Relaxed structures from a DFT study of interstitial H in amorphous In-Ga-Zn oxide (In:Ga:Zn = 3:1:1)

They can include metastable forms and reference structures, such as a clean host or a free molecule. Learned potentials proposed many of the starting structures, and made any amorphous part.

A periodic cell (Ga14HIn42O98Zn14, charge -1), relaxed in r2SCAN:
169
Lattice="12.9995 0 0 0 12.9995 0 0 0 12.9995" pbc="T T T"
O 2.431 2.423 0.16
O 4.987 5.498 0.179
O 12.546 2.327 0.317
In 0.794 4.036 0.396
In 1.748 11.332 0.413
O 8.08 6.747 0.475
In 9.154 4.474 0.62
O 8.712 9.448 0.585
O 9.007 12.434 0.609
O 9.79 2.481 0.757
In 12.788 8.878 0.807
Zn 3.825 1.205 0.908
In 5.79 3.791 1.004
Zn 6.971 8.534 1.086
O 3.604 10.382 1.096
O 11.406 10.773 1.081
Ga 5.265 11.24 1.145
O 2.436 4.802 1.408
O 0.304 6.907 1.414
O 10.986 7.939 1.511
Zn 4.927 6.638 1.792
O 3.145 7.678 1.835
O 4.828 12.858 1.815
O 1.074 12.998 1.756
O 7.538 4.204 2.012
O 0.92 10.189 2.013
O 6.591 10.37 2.046
In 11.423 2.372 2.084
O 4.621 2.505 2.231
O 12.483 4.429 2.196
Ga 1.861 6.363 2.162
Ga 9.083 0.006 2.322
O 9.977 5.453 2.268
Ga 11.657 6.244 2.29
In 9.997 9.7 2.328
In 12.408 11.859 2.627
O 10.874 0.378 2.663
O 6.418 7.508 2.733
In 8.263 6.489 2.806
O 7.751 1.109 2.941
In 2.799 9.587 3.004
O 4.928 5.179 3.118
In 3.298 3.926 3.209
O 9.055 11.397 3.403
In 5.637 0.908 3.467
H 12.636 2.174 3.543
O 9.114 8.312 3.629
In 1.932 0.386 3.705
In 8.115 3.096 3.676
O 10.204 2.988 3.751
O 1.663 5.56 3.833
O 11.623 10.23 3.967
In 7.181 10.675 4.029
O 1.953 2.561 4.093
O 11.77 6.802 4.053
O 2.492 11.371 4.099
In 0.233 3.835 4.173
O 1.561 8.651 4.435
O 7.804 5.218 4.537
Zn 5.934 8.108 4.51
O 4.367 9.368 4.473
O 0.147 12.577 4.542
O 5.94 12.159 4.628
O 3.817 0.713 4.67
O 6.207 2.731 4.65
Zn 10.356 11.434 4.965
In 5.706 4.937 5.09
In 0.55 6.9 5.072
In 10.708 8.32 5.113
Ga 10.407 1.956 5.225
In 0.643 10.374 5.384
O 3.722 4.167 5.529
O 6.977 9.345 5.539
In 4.092 11.575 5.478
O 10.416 0.165 5.877
O 8.694 2.182 5.859
O 5.173 6.877 5.869
O 0.066 4.874 6.013
Zn 9.021 5.407 5.957
In 3.363 8.356 6.034
In 3.205 2.184 6.065
O 11.975 2.364 6.13
O 9.862 9.998 6.167
Ga 6.777 2.26 6.359
O 12.5 8.31 6.417
In 12.705 0.338 6.537
O 9.61 7.15 6.489
O 1.988 6.927 6.593
O 2.444 10.192 6.583
O 1.804 0.738 6.675
Zn 8.298 8.826 6.789
O 12.511 11.277 6.916
O 6.995 4.038 7.07
Ga 11.896 3.977 7.142
O 10.097 4.382 7.147
Ga 9.03 0.519 7.191
O 7.179 0.632 7.173
In 2.689 5.086 7.198
O 4.993 2.106 7.26
O 4.435 11.759 7.539
O 2.24 3.196 8.015
In 5.647 6.999 8.03
In 10.864 10.605 7.996
O 7.543 7.552 8.131
In 0.192 7.387 8.164
O 4.006 8.374 8.2
O 4.471 5.34 8.254
O 9.364 12.043 8.299
In 5.476 0.333 8.383
Zn 5.411 3.723 8.425
In 8.592 3.545 8.506
O 9.528 1.674 8.615
In 9.585 6.99 8.635
In 3.055 10.41 8.559
O 12.681 0.712 8.692
In 1.899 1.127 8.727
O 9.549 9.156 8.706
O 12.341 3.77 8.912
O 1.585 5.954 8.936
O 11.567 6.658 9.257
O 1.302 8.825 9.291
O 1.904 12.029 9.379
Zn 11.406 1.927 9.452
Zn 2.753 7.451 9.489
O 6.739 2.923 9.576
O 9.048 5.205 9.677
O 3.922 0.969 9.77
In 1.321 4.099 9.886
O 11.841 10.7 9.93
Zn 0.038 12.168 9.878
O 6.649 12.488 9.889
In 8.774 12.877 10.106
Ga 8.491 9.412 10.157
O 6.663 9.507 10.172
O 5.97 6.29 10.486
O 4.103 10.634 10.496
O 1.479 2.031 10.621
In 11.314 4.931 10.59
Zn 0.108 9.287 10.722
Ga 5.871 11.07 10.716
O 3.391 4.335 10.76
Zn 3.244 12.348 10.767
O 10.635 2.957 10.888
O 8.846 7.76 10.883
Zn 5.705 8.132 11.087
O 10.661 0.197 11.233
O 3.586 7.32 11.206
O 8.951 10.91 11.222
In 3.553 2.37 11.329
Ga 6.932 2.544 11.349
In 7.867 5.918 11.33
Ga 4.434 5.659 11.441
O 8.251 1.325 11.517
O 0.252 4.806 11.548
O 11.633 8.993 11.999
In 11.118 11.257 12.001
O 0.199 12.114 12.009
Ga 10.002 1.728 12.099
O 10.236 5.667 12.23
O 7.509 4.07 12.257
O 5.386 2.334 12.385
O 1.442 9.395 12.373
O 6.262 11.322 12.532
O 2.896 12.89 12.535
In 0.919 1.025 12.57
In 9.925 7.745 12.7
O 5.415 8.457 12.937
In 3.341 8.61 12.852
Ga 8.062 11.075 12.956

A periodic cell (Ga14HIn42O98Zn14, charge -1), relaxed in HSE06:
169
Lattice="12.9995 0 0 0 12.9995 0 0 0 12.9995" pbc="T T T"
O 2.458 2.422 0.125
O 4.952 5.476 0.159
O 12.574 2.306 0.303
In 0.771 4.031 0.364
In 1.749 11.331 0.42
O 8.087 6.707 0.491
In 9.139 4.516 0.644
O 8.709 9.436 0.65
O 8.962 12.438 0.637
O 9.831 2.545 0.699
Zn 3.9 1.214 0.845
In 12.778 8.89 0.807
In 5.796 3.81 0.997
Zn 6.97 8.543 1.131
O 3.601 10.383 1.106
O 11.403 10.78 1.075
Ga 5.262 11.246 1.154
O 2.385 4.804 1.375
O 0.287 6.923 1.387
O 10.985 7.949 1.511
Zn 4.927 6.674 1.729
O 3.109 7.687 1.84
O 4.856 12.872 1.81
O 1.07 12.991 1.759
O 7.531 4.187 2.019
O 0.921 10.185 2.005
In 11.423 2.37 2.051
O 12.47 4.441 2.145
Ga 1.831 6.363 2.14
O 6.549 10.357 2.081
O 4.636 2.518 2.208
O 9.963 5.471 2.297
Ga 11.648 6.253 2.277
Ga 9.078 12.992 2.345
In 10.036 9.686 2.379
O 10.873 0.385 2.63
In 12.391 11.888 2.612
O 6.423 7.483 2.748
In 8.269 6.49 2.873
O 7.748 1.105 2.953
O 4.851 5.193 3.035
In 2.765 9.588 3.009
In 3.264 3.906 3.126
O 9.058 11.38 3.423
In 5.64 0.943 3.461
H 12.637 2.194 3.544
In 1.926 0.425 3.684
O 10.229 2.941 3.701
In 8.127 3.099 3.672
O 9.156 8.283 3.66
O 1.63 5.574 3.805
O 11.655 10.302 3.939
O 1.95 2.581 4.044
O 11.804 6.823 4.027
In 7.172 10.729 4.025
In 0.225 3.86 4.115
O 2.476 11.397 4.085
O 7.729 5.219 4.546
Zn 5.894 8.147 4.495
O 1.516 8.7 4.49
O 4.315 9.376 4.476
O 0.161 12.631 4.544
O 3.804 0.738 4.648
O 5.918 12.188 4.611
O 6.179 2.77 4.656
In 5.636 4.975 4.956
Zn 10.368 11.357 5.013
In 0.546 6.89 5.095
Ga 10.366 1.92 5.198
In 10.649 8.142 5.199
In 0.669 10.488 5.314
In 4.083 11.62 5.448
O 3.72 4.179 5.507
O 6.972 9.376 5.499
O 8.667 2.359 5.703
O 5.168 6.885 5.84
O 10.285 0.136 5.857
O 12.989 4.828 5.953
In 3.296 8.402 6.031
In 3.26 2.206 6.059
Zn 8.777 5.197 6.148
O 11.896 2.287 6.173
O 9.894 9.888 6.199
Ga 6.857 2.33 6.343
In 12.738 0.351 6.543
O 9.445 7.021 6.506
O 12.406 8.115 6.487
O 2.029 6.888 6.552
O 2.453 10.27 6.581
O 1.83 0.786 6.67
Zn 8.259 8.794 6.758
O 12.451 11.282 6.838
O 7.242 0.675 7.135
Ga 11.872 3.937 7.126
O 5.068 2.157 7.249
O 7.166 4.05 7.168
In 2.774 5.099 7.212
Ga 9.045 0.383 7.252
O 10.093 4.345 7.275
O 4.493 11.842 7.489
O 2.299 3.21 8.001
In 5.638 7.068 7.967
In 10.898 10.535 8.017
O 4.554 5.369 8.236
In 0.14 7.288 8.219
O 7.5 7.673 8.201
O 3.985 8.423 8.172
In 5.539 0.396 8.371
Zn 5.52 3.769 8.423
O 9.362 11.935 8.356
In 3.171 10.501 8.51
O 9.553 1.581 8.611
In 9.544 6.945 8.633
O 12.728 0.688 8.685
In 1.94 1.143 8.713
In 8.667 3.47 8.672
O 9.647 9.082 8.788
O 12.383 3.739 8.888
O 1.618 5.941 8.913
O 11.513 6.587 9.289
O 1.207 8.751 9.29
Zn 11.448 1.919 9.407
O 1.955 12.043 9.35
Zn 2.724 7.51 9.491
O 6.758 2.882 9.614
O 8.979 5.225 9.729
O 3.959 0.997 9.758
In 1.326 4.092 9.85
O 11.871 10.717 9.934
Zn 0.098 12.155 9.885
O 6.688 12.508 9.869
Ga 8.516 9.385 10.17
O 6.692 9.528 10.225
In 8.809 12.838 10.151
O 4.157 10.694 10.441
O 5.955 6.32 10.526
O 1.508 2.03 10.597
In 11.311 4.921 10.616
O 3.391 4.359 10.732
Zn 0.086 9.261 10.735
Ga 5.918 11.103 10.719
O 10.567 2.965 10.786
Zn 3.272 12.383 10.761
O 8.805 7.756 10.954
Zn 5.726 8.156 11.132
O 3.563 7.354 11.209
O 10.667 0.2 11.261
In 3.563 2.41 11.296
O 8.976 10.888 11.253
Ga 6.93 2.521 11.389
Ga 4.411 5.691 11.428
In 7.823 5.924 11.37
O 8.263 1.319 11.515
O 0.252 4.771 11.515
O 11.621 9.001 12.015
In 11.148 11.258 12.003
O 0.223 12.127 12.009
Ga 10.005 1.757 12.068
O 7.491 4.061 12.278
O 10.282 5.661 12.274
O 5.37 2.319 12.393
O 1.444 9.406 12.385
O 6.277 11.296 12.547
O 2.903 12.868 12.538
In 0.962 1.024 12.567
In 9.915 7.732 12.725
In 3.32 8.608 12.874
O 5.389 8.399 12.994
Ga 8.082 11.049 12.98

A periodic cell (Ga14HIn42O98Zn14, charge -1), relaxed in r2SCAN:
169
Lattice="12.9995 0 0 0 12.9995 0 0 0 12.9995" pbc="T T T"
O 2.434 2.444 0.149
O 5.023 5.517 0.142
O 12.525 2.345 0.227
In 0.799 4.049 0.371
In 1.748 11.341 0.411
In 9.114 4.547 0.646
O 8.106 6.707 0.623
O 9.015 12.419 0.616
O 9.815 2.566 0.693
O 8.706 9.463 0.664
In 12.782 8.877 0.782
Zn 3.846 1.217 0.892
In 5.738 3.825 1.053
O 3.614 10.394 1.068
O 11.419 10.766 1.076
Ga 5.269 11.265 1.123
Zn 6.98 8.557 1.179
O 2.444 4.824 1.361
O 0.303 6.906 1.37
O 10.984 7.935 1.513
Zn 4.935 6.69 1.723
O 1.074 0.014 1.755
O 3.144 7.714 1.805
O 4.854 12.878 1.81
In 11.432 2.365 2.024
O 7.52 4.159 2.012
O 0.918 10.189 2.009
O 12.494 4.425 2.148
Ga 1.871 6.386 2.116
O 6.559 10.386 2.062
O 4.578 2.508 2.253
O 9.994 5.432 2.315
Ga 11.667 6.239 2.265
Ga 9.092 12.987 2.332
In 10.033 9.699 2.367
O 10.886 0.375 2.615
In 12.41 11.866 2.623
O 6.401 7.503 2.77
In 8.285 6.507 2.869
O 7.759 1.088 2.952
O 4.884 5.186 3.015
In 2.79 9.593 2.987
In 3.243 3.942 3.186
O 9.078 11.39 3.437
In 5.633 0.947 3.48
H 12.685 2.157 3.466
In 1.919 0.422 3.709
O 10.267 2.937 3.702
In 8.147 3.093 3.658
O 9.128 8.322 3.662
O 1.658 5.563 3.785
O 11.821 6.804 4.016
O 11.639 10.232 3.982
In 7.17 10.744 4.019
O 1.942 2.581 4.121
In 0.192 3.826 4.142
O 2.462 11.387 4.093
O 7.742 5.22 4.531
Zn 5.894 8.156 4.499
O 1.561 8.661 4.454
O 4.337 9.407 4.474
O 0.133 12.607 4.544
O 5.925 12.201 4.644
O 3.805 0.73 4.674
O 6.192 2.774 4.658
In 5.656 4.999 4.97
Zn 10.367 11.341 5.04
In 0.574 6.879 5.069
In 10.704 8.205 5.13
Ga 10.374 1.912 5.204
In 0.659 10.412 5.341
O 3.733 4.207 5.501
O 6.933 9.405 5.512
In 4.075 11.601 5.473
O 8.693 2.416 5.706
O 10.295 0.126 5.872
O 5.179 6.917 5.88
O 0.018 4.845 5.974
In 3.353 8.378 6.042
In 3.247 2.217 6.071
O 11.928 2.307 6.143
Zn 8.803 5.112 6.11
O 9.863 9.873 6.24
Ga 6.875 2.334 6.345
O 9.467 6.995 6.356
O 12.456 8.214 6.444
In 12.731 0.333 6.547
O 2.009 6.91 6.583
Zn 8.249 8.718 6.642
O 2.443 10.226 6.592
O 1.827 0.748 6.667
O 12.442 11.264 6.849
O 7.25 0.658 7.108
Ga 11.911 3.936 7.15
O 7.199 4.049 7.184
In 2.799 5.113 7.228
Ga 9.038 0.306 7.262
O 5.083 2.172 7.25
O 10.131 4.378 7.305
O 4.46 11.808 7.531
O 2.305 3.203 7.978
In 10.918 10.484 8.041
In 5.691 7.088 8.088
O 4.594 5.364 8.232
In 0.236 7.337 8.166
O 7.601 7.684 8.175
O 3.997 8.398 8.21
In 5.523 0.389 8.349
Zn 5.542 3.765 8.445
In 9.656 6.876 8.438
O 9.322 11.848 8.371
O 9.556 1.521 8.604
In 3.101 10.445 8.557
O 12.718 0.689 8.69
In 1.939 1.14 8.714
In 8.706 3.44 8.704
O 12.404 3.703 8.912
O 1.657 5.947 8.933
O 9.846 8.945 8.941
O 11.597 6.552 9.189
O 1.275 8.819 9.283
Zn 11.437 1.889 9.442
O 1.94 12.047 9.377
Zn 2.76 7.506 9.536
O 6.781 2.883 9.633
O 9.005 5.283 9.645
O 3.957 0.993 9.757
In 1.358 4.104 9.874
Zn 0.092 12.178 9.911
O 6.659 12.558 9.887
O 6.699 9.611 10.025
O 11.882 10.732 9.955
Ga 8.529 9.404 10.078
In 8.79 12.846 10.151
O 5.948 6.399 10.483
O 4.117 10.661 10.503
O 1.508 2.04 10.604
In 11.328 4.936 10.577
O 10.452 3.007 10.716
O 3.447 4.341 10.717
Zn 0.098 9.281 10.729
Ga 5.888 11.108 10.675
Zn 3.279 12.384 10.768
O 10.689 0.251 11.225
O 8.411 7.912 11.175
Zn 6.196 8.2 11.248
O 8.985 10.894 11.229
In 3.576 2.395 11.32
In 7.862 5.866 11.291
O 3.349 7.219 11.308
Ga 6.917 2.508 11.417
Ga 4.422 5.725 11.426
O 0.238 4.794 11.521
O 8.249 1.301 11.555
O 11.593 8.976 11.989
In 11.127 11.278 12.006
O 0.202 12.138 12.018
Ga 9.995 1.788 12.057
O 10.157 5.716 12.155
O 7.503 4.068 12.254
O 5.371 2.317 12.44
O 1.432 9.431 12.359
O 6.281 11.292 12.509
O 2.904 12.903 12.537
In 0.94 1.04 12.566
In 9.855 7.775 12.733
In 3.375 8.648 12.787
O 5.453 8.434 12.957
Ga 8.081 11.059 12.952

A periodic cell (Ga14HIn42O98Zn14, charge -1), relaxed in HSE06:
169
Lattice="12.9995 0 0 0 12.9995 0 0 0 12.9995" pbc="T T T"
O 2.46 2.43 0.115
O 4.984 5.497 0.164
O 12.578 2.315 0.282
In 0.792 4.031 0.361
In 1.744 11.324 0.421
O 8.975 12.438 0.631
O 9.853 2.614 0.664
In 9.092 4.57 0.656
O 8.121 6.729 0.696
O 8.708 9.472 0.694
In 12.776 8.877 0.788
Zn 3.868 1.207 0.86
In 5.745 3.81 1.019
O 3.604 10.379 1.091
O 11.418 10.777 1.077
Ga 5.26 11.25 1.128
Zn 6.974 8.557 1.21
O 2.408 4.801 1.37
O 0.296 6.913 1.372
O 10.986 7.94 1.514
Zn 4.945 6.679 1.745
O 3.127 7.699 1.829
O 4.865 12.874 1.793
O 1.083 12.989 1.771
In 11.421 2.378 2.03
O 7.51 4.101 1.986
O 0.914 10.177 2.01
O 12.491 4.433 2.135
Ga 1.852 6.37 2.116
O 6.54 10.379 2.081
O 4.593 2.508 2.223
O 9.993 5.437 2.318
Ga 11.665 6.243 2.274
Ga 9.094 12.983 2.344
In 10.052 9.7 2.382
O 10.891 0.38 2.597
In 12.404 11.879 2.62
O 6.404 7.495 2.802
In 8.305 6.532 2.893
O 7.754 1.071 2.966
O 4.863 5.183 3.036
In 2.762 9.581 3.006
In 3.257 3.924 3.157
O 9.079 11.384 3.439
In 5.627 0.947 3.458
H 12.652 2.183 3.518
In 8.128 3.076 3.648
In 1.919 0.425 3.703
O 10.233 2.904 3.692
O 9.17 8.32 3.677
O 1.65 5.571 3.785
O 11.835 6.826 4.013
O 11.648 10.27 3.967
In 7.173 10.769 4.01
O 1.955 2.583 4.078
In 0.225 3.847 4.102
O 2.462 11.389 4.096
O 7.73 5.208 4.503
Zn 5.871 8.17 4.518
O 1.527 8.689 4.495
O 4.299 9.397 4.497
O 6.18 2.759 4.644
O 5.91 12.205 4.617
O 0.15 12.618 4.552
O 3.795 0.733 4.658
In 5.651 5 4.963
In 0.571 6.873 5.085
Zn 10.373 11.329 5.053
Ga 10.357 1.902 5.204
In 10.707 8.177 5.159
In 0.679 10.471 5.33
In 4.081 11.608 5.448
O 3.742 4.194 5.517
O 6.949 9.425 5.484
O 8.675 2.409 5.696
O 10.256 0.118 5.863
O 12.995 4.817 5.932
O 5.183 6.908 5.884
In 3.26 2.216 6.062
Zn 8.798 5.113 6.081
In 3.311 8.395 6.059
O 11.892 2.264 6.174
Ga 6.864 2.32 6.324
O 9.89 9.854 6.257
O 9.445 6.99 6.365
O 12.423 8.113 6.482
In 12.743 0.337 6.555
O 2.029 6.882 6.565
Zn 8.242 8.739 6.646
O 2.443 10.254 6.605
O 1.827 0.787 6.674
O 12.426 11.268 6.834
O 7.253 0.664 7.118
Ga 11.907 3.92 7.119
O 7.186 4.041 7.147
O 5.084 2.159 7.245
In 2.83 5.113 7.239
Ga 9.039 0.315 7.272
O 10.129 4.358 7.256
O 4.489 11.834 7.491
O 2.325 3.215 7.992
In 5.677 7.111 8.054
In 10.913 10.492 8.056
O 4.612 5.383 8.243
In 0.209 7.292 8.198
O 7.581 7.691 8.169
O 3.988 8.42 8.202
In 5.536 0.392 8.353
Zn 5.553 3.771 8.414
In 9.649 6.893 8.431
O 9.341 11.869 8.388
In 3.166 10.498 8.529
O 9.56 1.539 8.601
In 8.698 3.441 8.63
O 12.734 0.684 8.69
In 1.946 1.156 8.713
O 12.411 3.718 8.881
O 1.66 5.94 8.925
O 9.828 8.953 8.947
O 11.564 6.542 9.216
O 1.217 8.766 9.3
Zn 11.453 1.913 9.406
O 1.96 12.059 9.354
Zn 2.74 7.528 9.547
O 6.805 2.922 9.615
O 9.008 5.266 9.584
O 3.967 1.009 9.754
In 1.351 4.106 9.863
Zn 0.113 12.167 9.904
O 6.68 12.557 9.88
O 11.886 10.733 9.957
Ga 8.536 9.393 10.118
O 6.712 9.6 10.069
In 8.805 12.843 10.168
O 4.15 10.714 10.45
O 5.962 6.388 10.518
O 1.518 2.045 10.595
In 11.322 4.932 10.584
O 10.516 3 10.728
O 3.433 4.364 10.727
Zn 0.076 9.258 10.746
Ga 5.917 11.114 10.682
Zn 3.279 12.405 10.764
In 7.892 5.845 11.22
O 8.412 7.893 11.202
O 8.989 10.89 11.248
O 10.672 0.232 11.256
In 3.582 2.423 11.295
O 3.384 7.248 11.306
Zn 6.191 8.182 11.282
Ga 6.937 2.537 11.392
Ga 4.426 5.733 11.438
O 8.263 1.329 11.53
O 0.229 4.771 11.516
Ga 10.004 1.798 12.049
O 11.579 8.983 12.011
In 11.143 11.275 12.009
O 0.215 12.138 12.02
O 10.104 5.719 12.128
O 7.506 4.098 12.238
O 5.383 2.335 12.398
O 1.437 9.416 12.383
O 6.284 11.276 12.52
O 2.894 12.869 12.544
In 0.966 1.027 12.564
In 9.832 7.768 12.768
In 3.361 8.617 12.835
O 5.437 8.423 12.99
Ga 8.085 11.057 12.969
